Relaxed point defects in Cu3PO4 (P-3m1)

Each is one defect in a periodic cell, named by the atoms that it adds and removes. Nearby atoms may have rearranged, and its site needn't be the most stable one. Unless it was free, the lattice is the bulk crystal's, which may come from another functional.

One interstitial O atom (Cu36O49P12, charge -2), relaxed in r2SCAN:
97
Lattice="0 0 10.5446 9.4625 5.4631 0 0 10.9263 0" pbc="T T T"
O 6.579 3.927 0.29
O 2.999 8.891 0.472
O 9.196 9.144 0.458
O 1.674 1.003 0.679
Cu 3.175 6.575 0.762
Cu 7.297 10.411 0.774
Cu 8.297 15.703 0.848
P 0.039 7.224 0.932
P 6.256 7.377 0.933
P 2.966 1.746 1.179
Cu 9.329 6.929 1.227
Cu 1.225 10.102 1.22
O 6.169 8.866 1.33
O 1.264 6.401 1.374
Cu 1.83 4.576 1.533
O 4.999 6.68 1.498
Cu 4.873 10.257 1.522
O 8.236 11.98 1.473
O 0.096 8.588 1.637
Cu 4.839 4.755 1.74
O 7.464 6.764 1.657
Cu 6.495 12.805 1.732
O 3.722 11.655 2.023
O 2.478 2.89 2.054
O 5.382 3.15 2.646
O 7.368 15.165 3.32
O 2.955 7.555 3.626
O 9.352 7.568 3.625
O 8.02 9.699 3.596
O 1.764 9.779 3.61
O 1.02 4.315 3.718
Cu 7.966 6.082 3.741
O 4.245 9.648 3.671
Cu 9.256 14.792 3.753
Cu 3.07 3.839 3.899
Cu 4.811 11.61 3.899
Cu 1.675 6.094 3.964
Cu 6.112 9.273 3.952
Cu 4.12 6.085 4.132
Cu 7.309 11.406 4.109
P 6.164 14.475 4.116
P 2.956 8.993 4.192
P 9.258 8.994 4.203
Cu 0.939 0.548 4.455
O 6.194 12.9 4.485
O 4.87 4.392 4.583
O 2.964 1.722 4.793
O 0.095 7.349 4.79
O 6.394 7.314 4.79
O 6.861 14.785 5.626
O 2.938 9.001 5.721
O 9.198 8.979 5.731
Cu 8.509 4.923 5.888
P 3.192 1.856 6.303
P 0.158 7.337 6.315
P 6.381 7.337 6.323
Cu 5.297 10.394 6.341
Cu 2.294 4.873 6.351
Cu 3.36 7.102 6.518
Cu 7.759 10.285 6.515
Cu 6.452 12.659 6.63
Cu 0.101 1.573 6.667
Cu 1.406 10.275 6.67
O 3.285 3.316 6.763
Cu 5.293 4.16 6.759
O 1.389 6.512 6.807
O 6.276 8.812 6.831
O 4.459 12.051 6.771
O 5.18 6.559 6.893
O 7.648 6.717 6.926
O 0.237 8.737 6.924
O 8.38 12.12 6.935
O 1.991 1.193 7.042
O 7.579 15.292 8.572
O 5.086 4.375 8.841
O 3.246 7.745 8.781
O 8.3 9.887 8.759
O 0.023 2.274 8.915
O 1.981 9.859 8.908
Cu 2.043 6.169 9.01
Cu 6.346 9.644 9.007
O 6.339 13.151 8.966
O 1.331 4.382 9.146
Cu 4.553 6.261 9.073
Cu 7.704 11.749 9.1
Cu 9.442 14.861 9.124
Cu 1.106 0.669 9.154
Cu 8.111 6.209 9.167
O 4.453 9.924 9.194
P 6.409 3.722 9.337
P 0.006 3.699 9.502
P 3.189 9.12 9.52
O 6.363 7.229 9.956
O 9.459 12.831 9.95
Cu 3.369 4.285 10.128
Cu 5.377 11.745 10.153
O 3.751 2.213 10.5

One interstitial Cu atom (Cu37O48P12, charge +1), loosely relaxed in r2SCAN:
97
Lattice="0 0 10.5446 9.4625 5.4631 0 0 10.9263 0" pbc="T T T"
O 6.719 14.72 0.17
Cu 3.909 5.103 0.516
Cu 8.521 4.922 0.572
O 3.114 9.109 0.619
O 9.421 9.074 0.63
Cu 6.262 12.096 0.852
P 3.156 1.866 1.033
P 9.397 12.788 1.037
P 6.287 7.201 1.066
Cu 4.943 10.106 1.434
Cu 7.6 10.127 1.449
Cu 0.01 1.541 1.455
Cu 1.746 4.716 1.483
Cu 3.034 7.094 1.518
Cu 1.328 10.218 1.46
O 8.122 12.067 1.53
O 1.935 1.148 1.646
O 3.167 3.322 1.566
O 5.007 6.512 1.607
O 6.292 8.646 1.632
O 4.417 12.071 1.578
O 9.421 14.224 1.619
Cu 5.637 3.795 1.671
O 7.529 6.478 1.658
O 1.133 6.568 1.661
O 5.101 4.171 3.508
O 1.259 4.274 3.705
O 3.135 7.619 3.727
O 8.235 9.732 3.715
O 1.872 9.783 3.742
O 4.346 9.781 3.657
O 0.009 2.115 3.776
Cu 8.068 6.14 3.815
O 6.358 12.988 3.776
Cu 9.424 14.732 3.832
O 7.533 15.177 3.892
Cu 3.185 3.882 4.017
Cu 4.497 6.091 3.954
Cu 6.279 9.386 3.972
Cu 1.971 6.08 4.136
Cu 7.585 11.53 4.137
Cu 5.033 11.566 4.109
P 0.017 3.565 4.302
P 3.127 9.064 4.282
P 6.269 14.421 4.312
Cu 0.985 11.437 4.536
O 6.242 7.242 4.702
O 0.069 7.184 4.765
O 3.235 12.765 4.866
O 6.013 3.549 5.804
O 0.037 3.64 5.833
O 3.195 9.074 5.812
Cu 8.591 15.872 6.015
P 6.352 7.328 6.236
Cu 4.397 4.826 6.258
P 0.098 7.283 6.295
P 3.204 12.764 6.392
Cu 5.118 10.257 6.519
Cu 6.383 12.417 6.537
Cu 1.922 4.735 6.563
Cu 3.215 6.96 6.61
Cu 7.652 10.255 6.614
O 7.625 6.627 6.749
O 6.379 8.784 6.731
Cu 0.102 1.601 6.776
O 0.115 8.747 6.775
Cu 1.47 10.201 6.754
O 1.331 6.57 6.886
O 5.131 6.638 6.894
O 8.32 12.068 6.927
O 3.173 3.278 6.956
O 4.429 12.029 6.982
O 1.97 12.053 6.982
O 7.567 4.39 8.468
O 5.086 4.393 8.835
O 6.327 13.166 8.768
Cu 8.049 6.233 9.031
Cu 4.55 6.297 9.044
O 3.137 7.688 9.047
O 9.439 7.684 9.045
Cu 9.416 14.82 9.014
Cu 3.159 3.884 9.083
O 1.205 4.387 9.082
O 4.399 9.839 9.095
O 8.171 9.84 9.102
O 1.902 9.853 9.052
P 6.406 3.71 9.206
Cu 4.936 11.793 9.2
Cu 7.65 11.762 9.195
Cu 2.052 6.112 9.577
P 3.142 9.122 9.621
P 9.428 9.116 9.634
Cu 0.985 0.599 9.746
Cu 6.274 9.755 9.703
O 3.128 1.843 10.041
O 0.016 7.346 10.046
O 6.327 7.197 10.077

One interstitial P atom (Cu36O48P13, charge +3), loosely relaxed in r2SCAN:
97
Lattice="0 0 10.5446 9.4625 5.4631 0 0 10.9263 0" pbc="T T T"
O 6.357 3.672 0.484
O 9.451 9.05 0.5
O 3.093 9.128 0.506
P 3.161 1.826 1.048
P 0.011 7.286 1.033
P 6.313 7.294 1.024
Cu 1.898 4.722 1.255
Cu 4.431 4.746 1.257
Cu 3.154 6.931 1.266
Cu 5.04 10.211 1.257
Cu 7.579 10.195 1.262
Cu 6.327 12.394 1.254
Cu 0.004 1.667 1.518
Cu 8.01 4.628 1.515
O 5.05 6.581 1.544
O 6.294 8.743 1.548
Cu 1.44 10.102 1.523
O 3.182 3.277 1.569
O 1.257 6.544 1.556
O 4.428 12.043 1.566
O 8.226 12.01 1.552
O 1.957 1.131 1.728
O 7.524 6.591 1.69
O 0.006 8.684 1.702
O 7.541 4.354 3.551
O 9.46 7.675 3.566
O 1.913 9.819 3.57
O 1.24 4.366 3.684
O 5.057 4.359 3.684
O 3.154 7.661 3.684
O 4.399 9.816 3.689
O 8.213 9.826 3.682
O 6.301 13.128 3.679
Cu 3.149 3.999 4.014
Cu 1.885 6.189 4.01
Cu 4.416 6.19 4.022
Cu 6.304 9.462 4.01
Cu 5.04 11.652 4.011
Cu 7.57 11.656 4.019
Cu 1.277 0.737 4.118
Cu 8.197 6.192 4.111
Cu 9.461 14.924 4.113
P 6.311 3.644 4.213
P 3.144 9.104 4.221
P 9.458 9.099 4.218
O 3.054 1.771 4.798
O 6.409 7.236 4.791
O 0.002 7.396 4.794
O 9.459 8.995 5.746
O 3.05 9.154 5.749
O 6.405 14.619 5.741
P 3.149 1.822 6.326
P 0.003 7.292 6.322
P 6.316 7.287 6.319
Cu -0.001 1.466 6.43
Cu 8.182 4.725 6.423
Cu 1.263 10.198 6.431
Cu 1.891 4.735 6.521
Cu 4.421 4.739 6.532
Cu 3.157 6.93 6.532
Cu 5.044 10.202 6.52
Cu 7.575 10.201 6.532
Cu 6.311 12.392 6.529
O 3.159 3.264 6.86
O 1.248 6.563 6.858
O 5.062 6.574 6.853
O 6.305 8.729 6.856
O 4.402 12.032 6.857
O 8.221 12.025 6.856
O 1.918 1.111 6.987
O 7.547 6.572 6.969
O 0.001 8.715 6.975
O 7.501 4.335 8.809
O 9.453 7.709 8.84
O 1.935 9.801 8.849
Cu 1.447 0.837 9.025
O 5.031 4.348 8.976
O 1.235 4.383 8.988
Cu 8.017 6.291 9.018
O 3.165 7.649 8.992
O 4.408 9.81 8.995
O 8.202 9.848 8.987
O 6.278 13.115 8.972
Cu 9.454 14.723 9.023
Cu 3.132 3.998 9.289
Cu 1.88 6.197 9.28
Cu 4.419 6.181 9.285
Cu 6.304 9.46 9.275
Cu 5.028 11.646 9.287
Cu 7.559 11.668 9.288
P 6.299 3.639 9.492
P 3.145 9.098 9.515
P 9.449 9.107 9.508
O 0.011 7.344 10.042
O 6.367 7.265 10.033
O 3.104 1.793 10.056
P 9.458 5.462 10.542

One interstitial P atom (Cu36O48P13, charge +2, atomic moments summing to 0.8 μB), loosely relaxed in r2SCAN:
97
Lattice="0 0 10.5446 9.4625 5.4631 0 0 10.9263 0" pbc="T T T"
O 6.36 3.676 0.451
O 9.428 9.021 0.466
O 3.057 9.125 0.473
P 3.161 1.825 1.084
P 0.034 7.283 1.069
P 6.322 7.315 1.06
Cu 1.912 4.7 1.214
Cu 4.448 4.756 1.227
Cu 5.029 10.235 1.226
Cu 6.344 12.403 1.225
Cu 3.154 6.923 1.253
Cu 7.574 10.2 1.254
Cu 7.977 4.609 1.434
Cu 9.451 7.14 1.515
Cu 1.44 10.087 1.533
O 3.195 3.28 1.59
O 1.267 6.501 1.566
O 5.051 6.597 1.561
O 6.264 8.774 1.558
O 8.238 12.006 1.571
O 4.439 12.054 1.591
O 1.96 1.131 1.766
O 7.514 6.642 1.763
O 0.05 8.651 1.771
O 7.542 4.357 3.563
O 9.461 7.684 3.592
O 1.921 9.819 3.598
O 1.242 4.371 3.69
O 5.056 4.358 3.679
O 3.165 7.666 3.689
O 4.405 9.82 3.695
O 8.218 9.838 3.689
O 6.299 13.131 3.677
Cu 3.151 4.003 4.023
Cu 1.894 6.196 4.017
Cu 4.418 6.188 4.013
Cu 6.311 9.471 4.019
Cu 5.042 11.657 4.023
Cu 7.567 11.664 4.015
Cu 1.265 0.734 4.143
Cu 8.186 6.195 4.114
Cu 9.456 14.921 4.12
P 6.315 3.649 4.211
P 3.152 9.106 4.232
P 9.461 9.106 4.228
O 3.058 1.769 4.8
O 6.391 7.243 4.778
O 0.003 7.38 4.782
O 6.402 3.697 5.741
O 9.456 9.01 5.758
O 3.067 9.149 5.761
P 3.143 1.817 6.33
P 6.307 7.286 6.308
P 9.461 12.749 6.312
Cu 0.005 1.469 6.423
Cu 8.196 4.731 6.398
Cu 1.275 10.195 6.429
Cu 1.893 4.729 6.528
Cu 4.419 4.734 6.521
Cu 3.148 6.92 6.524
Cu 5.041 10.206 6.529
Cu 7.567 10.194 6.527
Cu 6.309 12.388 6.521
O 5.055 6.572 6.845
O 6.293 8.726 6.85
O 8.218 12.019 6.85
O 3.16 3.262 6.863
O 1.241 6.553 6.851
O 7.538 6.573 6.941
O 4.403 12.035 6.862
O 9.46 14.17 6.948
O 1.917 1.109 6.978
O 7.499 4.333 8.774
O 9.411 7.74 8.769
O 1.946 9.749 8.776
O 5.02 4.335 8.949
O 6.265 13.11 8.95
O 1.222 4.386 8.968
Cu 8.02 6.304 9.007
O 3.196 7.618 8.982
Cu 0.009 9.252 9.024
O 4.409 9.793 8.978
O 8.192 9.89 8.976
Cu 1.48 0.854 9.108
Cu 3.116 3.987 9.314
Cu 1.887 6.191 9.29
Cu 4.432 6.155 9.312
Cu 6.304 9.467 9.291
Cu 5.01 11.635 9.314
Cu 7.547 11.69 9.323
P 6.299 3.64 9.456
P 3.138 9.076 9.479
P 9.427 9.109 9.471
O 6.403 7.267 10.066
O 0.034 7.372 10.074
O 3.101 12.715 10.089
P 9.459 5.461 10.542

O in place of one Cu atom (Cu35O49P12, charge +1), loosely relaxed in r2SCAN:
96
Lattice="0 0 10.5446 9.4625 5.4631 0 0 10.9263 0" pbc="T T T"
O 3.223 9.016 0.446
O 6.393 14.532 0.459
O 0.268 3.482 0.557
P 3.123 1.838 1.058
P 6.227 7.305 1.093
Cu 1.156 10.313 1.148
P 9.401 12.806 1.082
Cu 4.268 4.756 1.157
Cu 1.734 4.76 1.33
Cu 8.083 4.756 1.271
Cu 3.086 6.987 1.257
Cu 9.362 7.041 1.344
Cu 4.993 10.208 1.434
Cu 6.273 12.436 1.409
O 1.863 1.119 1.589
O 3.107 3.286 1.601
O 4.997 6.487 1.577
O 1.197 6.628 1.636
O 0.021 8.816 1.57
O 7.478 6.578 1.651
O 6.183 8.691 1.711
O 4.337 12.066 1.687
O 8.181 12.139 1.697
O 4.453 9.832 3.616
O 6.333 13.08 3.632
O 0.061 2.162 3.736
O 1.307 4.326 3.724
O 5.096 4.313 3.728
O 3.206 7.667 3.661
O 1.966 9.818 3.731
O 7.575 15.246 3.666
Cu 6.402 9.354 3.813
Cu 7.721 11.62 3.773
Cu 0.048 9.399 3.929
O 8.292 9.774 3.884
Cu 3.21 3.963 4.014
Cu 8.252 6.131 4.011
Cu 1.972 6.172 3.963
Cu 4.5 6.181 3.956
Cu 1.322 11.623 4.027
P 3.231 9.1 4.23
P 6.348 14.505 4.239
P 0.095 3.587 4.339
Cu 5.235 11.547 4.319
O 0 7.318 4.667
O 6.291 7.277 4.696
O 3.273 12.692 4.878
O 3.3 9.088 5.764
O 6.378 14.463 5.774
O 0.204 3.534 5.868
P 0.01 7.287 6.201
P 6.326 7.291 6.232
P 3.175 12.75 6.399
Cu 8.17 4.721 6.535
Cu 4.394 4.775 6.531
Cu 3.166 6.977 6.535
Cu 1.218 10.236 6.53
Cu 7.489 10.263 6.514
Cu 1.859 4.734 6.62
Cu 9.457 6.982 6.633
Cu 4.975 10.174 6.591
Cu 6.299 12.463 6.603
O 1.271 6.589 6.742
O 7.557 6.547 6.778
O 5.08 6.596 6.828
O 6.377 8.728 6.789
O 8.255 11.994 6.77
O 9.459 14.178 6.794
O 3.177 3.27 6.932
O 1.924 12.028 6.941
O 4.394 12.044 7.073
O 4.415 9.646 8.801
O 6.469 13.196 8.813
O 1.258 4.345 8.946
O 5.121 4.353 8.939
O 7.615 4.454 8.949
O 3.104 7.559 8.922
O 1.941 9.771 8.933
O 0.015 2.192 8.951
Cu 4.987 11.682 9.059
O 8.239 9.808 9.199
Cu 3.204 3.932 9.288
Cu 4.462 6.158 9.277
Cu 0.046 9.443 9.267
Cu 1.346 11.636 9.285
Cu 1.914 6.111 9.395
Cu 6.303 9.37 9.407
Cu 7.649 11.701 9.425
Cu 8.281 6.207 9.457
P 3.181 9.012 9.461
P 6.394 14.582 9.472
P 0.057 3.604 9.594
O 3.145 1.837 10.063
O 6.256 7.324 10.095
O 9.403 12.78 10.084
O 6.055 11.052 10.519

Cu in place of one O atom (Cu37O47P12, charge +1), loosely relaxed in r2SCAN:
96
Lattice="0 0 10.5446 9.4625 5.4631 0 0 10.9263 0" pbc="T T T"
O 0.084 3.619 0.396
O 3.079 9.082 0.598
Cu 7.034 10.351 0.564
O 6.277 14.546 0.596
Cu 1.891 4.745 1.048
P 6.281 7.302 0.982
P 9.441 12.738 0.98
P 3.086 1.841 1.114
Cu 9.415 6.94 1.163
Cu 4.393 4.738 1.259
Cu 8.152 4.757 1.3
Cu 3.114 6.923 1.317
Cu 1.207 10.201 1.256
O 6.266 8.755 1.504
Cu 4.825 10.147 1.533
O 8.18 11.954 1.501
Cu 6.223 12.488 1.511
O 1.194 6.548 1.586
O 5.037 6.585 1.555
O 7.519 6.603 1.588
O 9.378 14.155 1.564
O 1.834 1.13 1.68
O 3.113 3.282 1.678
O 4.31 12.041 1.714
Cu 8.377 10.464 2.732
O 1.179 4.366 3.702
O 3.141 7.648 3.742
O 9.39 7.68 3.725
O 1.954 9.826 3.739
O 4.468 9.764 3.712
O 6.279 13.12 3.704
O 7.564 15.253 3.703
O 5.077 4.371 3.767
Cu 3.117 3.917 3.933
Cu 8.205 6.154 3.926
Cu 1.288 0.78 3.999
Cu 1.923 6.131 4.031
Cu 4.413 6.169 3.951
Cu 0.041 9.48 4.035
Cu 5.114 11.564 4.027
Cu 6.709 9.42 4.109
P 9.309 9.153 4.196
P 3.196 9.095 4.295
P 6.318 14.554 4.295
Cu 7.517 11.701 4.567
O 6.316 7.464 4.721
O 3.197 12.735 4.707
O 9.309 12.774 4.881
O 9.335 9.197 5.746
O 3.226 9.104 5.827
O 6.372 14.534 5.825
P 6.312 7.308 6.25
P 3.207 12.741 6.242
Cu 1.906 4.732 6.385
P 0.014 7.346 6.406
Cu 0.054 1.478 6.47
Cu 8.232 4.769 6.529
Cu 5.119 10.222 6.521
Cu 7.656 10.187 6.492
Cu 4.421 4.713 6.583
Cu 3.178 6.922 6.552
Cu 1.324 10.223 6.582
O 5.093 6.516 6.746
Cu 6.357 12.433 6.738
O 3.195 3.247 6.809
O 7.578 6.606 6.766
O 1.964 12.039 6.82
O 4.454 12.021 6.797
O 1.27 6.591 6.871
O 6.25 8.701 6.928
O 0.066 8.787 6.94
O 8.263 12.124 7.088
O 1.27 4.313 8.798
O 8.26 9.751 8.828
O 0.034 2.146 8.863
O 5.073 4.315 9.011
O 3.188 7.649 9.04
Cu 6.337 9.304 9.029
O 1.942 9.801 8.995
O 7.553 15.224 9.043
O 4.421 9.814 9.097
O 6.283 13.07 9.065
Cu 1.911 6.138 9.218
Cu 7.708 11.636 9.154
Cu 3.152 3.925 9.289
Cu 4.412 6.137 9.31
Cu 8.208 6.161 9.291
Cu 0.025 9.47 9.294
Cu 1.304 11.633 9.341
P 0.051 3.589 9.41
P 3.163 9.085 9.606
P 6.302 14.521 9.604
Cu 5.246 11.502 9.682
O 6.311 7.236 9.993
O 9.458 12.732 9.997
O 3.104 1.83 10.13

Cu in place of one O atom (Cu37O47P12, charge -1), relaxed in r2SCAN:
96
Lattice="0 0 10.5446 9.4625 5.4631 0 0 10.9263 0" pbc="T T T"
Cu 2.446 5.06 0.493
O 3.22 9.229 0.557
O 6.394 14.507 0.565
Cu 0.076 1.185 0.843
P 3.202 1.852 0.943
P 6.4 7.291 1.031
P 0.101 7.266 1.089
Cu 0.496 3.733 1.26
Cu 5.087 10.222 1.251
Cu 6.386 12.418 1.263
O 3.193 3.324 1.393
Cu 4.628 4.744 1.436
Cu 7.599 10.235 1.441
O 1.941 1.16 1.531
O 1.378 6.521 1.51
O 7.672 6.544 1.479
Cu 3.32 7.082 1.452
Cu 1.406 10.123 1.454
Cu 8.231 15.541 1.456
O 6.428 8.736 1.586
O 4.434 12.08 1.563
O 5.214 6.603 1.727
O 8.339 11.979 1.681
O 0.109 8.653 1.785
O 0.978 4.073 3.145
O 5.098 4.204 3.41
O 3.108 7.807 3.425
O 4.378 9.911 3.645
O 6.38 13.018 3.637
O 7.565 15.192 3.626
O 9.212 7.491 3.711
O 1.89 9.944 3.661
O 8.068 9.711 3.848
Cu 1.132 0.729 4.119
Cu 3.076 4.058 4.093
P 9.391 8.967 4.119
P 3.128 9.147 4.141
Cu 4.998 11.705 4.113
P 6.276 14.485 4.117
Cu 8.038 6.054 4.223
Cu 1.861 6.198 4.157
Cu 4.337 6.158 4.221
Cu 0.006 9.386 4.213
Cu 6.179 9.425 4.225
Cu 7.558 11.567 4.21
O 3.11 1.867 4.848
O 0.026 7.246 4.857
O 6.163 7.212 4.924
O 0.263 3.576 5.613
O 6.178 3.614 5.654
O 3.121 9.035 5.678
Cu 1.892 4.737 6.067
Cu 4.329 4.721 6.164
Cu 3.121 6.836 6.214
Cu 9.436 6.934 6.448
P 3.129 12.725 6.384
P 9.428 12.749 6.403
Cu 8.106 4.739 6.527
P 6.219 7.245 6.468
Cu 4.937 10.099 6.521
Cu 1.189 10.153 6.528
Cu 6.24 12.422 6.515
Cu 7.452 10.237 6.627
O 4.366 11.943 6.889
O 1.881 11.96 6.91
O 8.16 12.009 6.903
O 9.323 14.209 6.893
O 3.159 3.168 7.049
O 7.532 6.559 6.951
O 6.323 8.719 6.955
O 5.036 6.584 7.147
O 1.183 6.659 7.057
O 1.166 4.407 8.826
O 4.373 9.831 8.925
O 6.347 13.189 8.937
Cu 3.115 3.981 8.971
O 7.57 4.43 9.036
Cu 1.792 6.251 9.012
O 9.418 7.761 8.953
O 1.88 9.866 9.03
Cu 1.309 0.859 9.137
O 5.068 4.38 9.087
O 3.11 7.701 9.08
Cu 8.146 6.304 9.172
Cu 6.268 9.499 9.313
O 8.19 9.876 9.29
Cu 5.054 11.693 9.277
Cu 7.565 11.723 9.392
P 6.335 3.675 9.571
Cu 4.284 6.156 9.563
P 3.138 9.152 9.562
P 0.06 3.692 9.669
Cu 0.003 9.736 9.766
O 3.212 12.668 9.954
O 6.257 7.299 10.052
O 9.435 12.88 10.117

Cu in place of one O atom (Cu37O47P12, charge -3), relaxed in r2SCAN:
96
Lattice="0 0 10.5446 9.4625 5.4631 0 0 10.9263 0" pbc="T T T"
O 0.281 3.418 0.377
O 3.02 9.125 0.42
O 6.329 3.726 0.451
Cu 6.997 10.371 0.458
Cu 0.052 1.408 1
Cu 1.299 10.241 1.02
Cu 1.855 4.714 1.141
P 6.293 7.304 1.106
Cu 8.312 15.686 1.11
P 3.147 1.891 1.243
Cu 4.424 4.823 1.167
Cu 3.058 6.949 1.167
P 9.394 12.707 1.153
Cu 4.779 10.216 1.39
Cu 6.296 12.522 1.435
O 6.286 8.805 1.467
O 8.188 11.746 1.469
O 4.957 6.698 1.621
O 3.219 3.363 1.72
O 1.194 6.517 1.67
O 4.42 12.126 1.783
O 1.972 1.206 1.924
O 7.431 6.621 1.858
O 9.183 13.984 1.934
Cu 8.264 10.263 2.749
O 4.328 9.689 3.368
O 6.515 13.32 3.401
O 5.174 4.46 3.596
O 1.873 9.762 3.613
O 3.055 7.596 3.704
O 0.109 2.212 3.775
O 1.431 4.291 3.767
Cu 8.297 6.271 3.831
Cu 4.495 6.239 4.009
Cu 1.333 11.621 4.004
P 0.012 3.717 4.13
Cu 3.329 3.92 4.107
O 7.611 4.515 4.092
Cu 2.005 6.07 4.123
P 3.154 9.078 4.121
Cu 0.026 9.462 4.102
P 6.346 3.667 4.219
Cu 6.313 9.574 4.188
Cu 5.059 11.655 4.296
Cu 7.474 11.783 4.387
O 6.103 7.514 4.766
O 3.401 12.732 4.894
O 9.283 12.756 4.929
O 3.282 9.197 5.648
O 9.34 9.308 5.682
O 6.074 14.326 5.711
Cu 7.528 10.219 6.156
P 6.278 7.274 6.274
Cu 5.06 10.21 6.251
Cu 4.412 4.637 6.436
Cu 9.441 6.901 6.445
Cu 6.227 12.329 6.41
P 3.191 12.714 6.432
Cu 1.816 4.663 6.486
Cu 3.198 6.811 6.518
P 0.003 7.284 6.452
Cu 1.331 10.16 6.532
O 7.545 6.467 6.557
O 1.853 1.113 6.754
O 5.082 6.471 6.839
O 1.322 6.579 6.841
Cu 8.286 15.625 6.803
O 3.101 3.243 6.953
O 6.355 8.596 7.036
O 0.087 8.711 7.01
O 4.289 11.992 7.191
O 8.323 12.023 7.163
O 0.023 2.252 8.65
O 2.023 9.816 8.705
O 1.258 4.42 8.835
O 7.465 15.229 8.769
O 4.997 4.325 8.929
O 3.204 7.632 8.937
Cu 6.361 9.355 8.926
O 4.478 9.77 8.997
O 6.218 13.091 8.999
O 8.258 9.83 9.12
Cu 7.633 11.724 9.075
P 0.088 3.573 9.403
Cu 3.126 3.936 9.38
Cu 1.913 6.193 9.396
Cu 4.444 6.16 9.389
P 3.162 9.107 9.415
P 6.28 3.634 9.457
Cu 1.242 11.613 9.513
Cu 8.249 6.131 9.613
Cu 0.016 9.481 9.638
Cu 5.176 11.53 9.666
O 6.383 7.101 10.123
O 3.093 1.838 10.249
O 0.017 7.411 10.169

P in place of one O atom (Cu36O47P13, charge -1), loosely relaxed in r2SCAN:
96
Lattice="0 0 10.5446 9.4625 5.4631 0 0 10.9263 0" pbc="T T T"
P 0.006 3.648 0.539
O 6.306 3.66 0.525
O 3.166 9.083 0.524
P 6.195 7.218 1.099
P 3.28 12.674 1.117
P 9.461 12.888 1.111
Cu 1.814 4.699 1.22
O 4.862 6.447 1.222
Cu 9.433 7.011 1.194
O 0.003 8.971 1.169
Cu 7.642 10.146 1.189
O 4.62 11.903 1.162
Cu 4.34 4.62 1.278
Cu 8.137 4.851 1.282
Cu 3.02 6.917 1.274
Cu 5.123 10.086 1.29
Cu 1.316 10.328 1.317
Cu 6.448 12.371 1.319
O 7.274 6.423 1.84
O 6.044 8.548 1.842
O 3.462 3.064 1.878
O 1.229 6.915 1.867
O 2.233 11.861 1.88
O 8.236 12.383 1.875
O 1.225 4.352 3.482
O 9.445 7.654 3.502
O 8.195 9.821 3.507
O 4.328 9.862 3.712
O 7.552 15.207 3.713
O 5.078 4.413 3.777
O 3.208 7.653 3.776
O 1.85 9.729 3.758
O 6.2 13.126 3.751
Cu 1.257 0.738 4.049
Cu 3.112 3.945 4
Cu 1.824 6.182 4.011
Cu 8.15 6.211 4.019
Cu 6.299 9.413 4.02
Cu 5.057 11.605 4.041
Cu 9.425 14.968 4.042
Cu 4.329 6.139 4.133
P 9.443 9.096 4.06
Cu 7.572 11.645 4.071
P 6.289 3.631 4.314
P 3.136 9.092 4.316
O 6.325 7.295 4.725
O 3.123 12.725 4.718
O 9.426 12.725 4.722
O 9.455 9.1 5.59
O 3.163 9.126 5.847
O 6.332 14.56 5.845
P 0.008 7.308 6.258
P 6.32 7.289 6.26
P 3.18 12.74 6.254
Cu 0.038 1.477 6.414
Cu 1.914 4.747 6.408
Cu 7.606 10.218 6.414
Cu 8.213 4.775 6.528
Cu 5.09 10.188 6.525
Cu 4.432 4.734 6.625
Cu 3.165 6.932 6.622
Cu 1.3 10.229 6.594
Cu 6.355 12.4 6.582
O 3.213 3.246 6.795
O 1.265 6.622 6.798
O 5.072 6.567 6.814
O 7.544 6.56 6.822
O 6.299 8.713 6.825
O 0.017 8.765 6.776
O 4.446 12.021 6.776
O 1.971 12.022 6.862
O 8.244 12.086 6.871
O 1.271 4.376 8.461
O 9.461 7.644 8.488
O 8.193 9.835 8.488
P 0.011 3.648 8.976
O 5.059 4.352 8.969
O 7.564 4.376 8.983
O 3.151 7.664 8.965
O 1.922 9.848 8.988
O 4.421 9.82 8.988
O 6.337 13.124 8.99
Cu 4.227 6.076 9.128
Cu 0.016 9.666 9.108
Cu 5.217 11.567 9.106
P 6.315 3.646 9.537
Cu 8.217 6.334 9.546
P 3.163 9.104 9.537
Cu 6.439 9.408 9.528
Cu 1.237 0.881 9.607
Cu 2.997 3.965 9.649
Cu 1.773 6.098 9.617
Cu 7.686 11.557 9.588
O 6.507 7.399 10.15
O 2.936 1.952 10.175
O 0.001 7.033 10.169
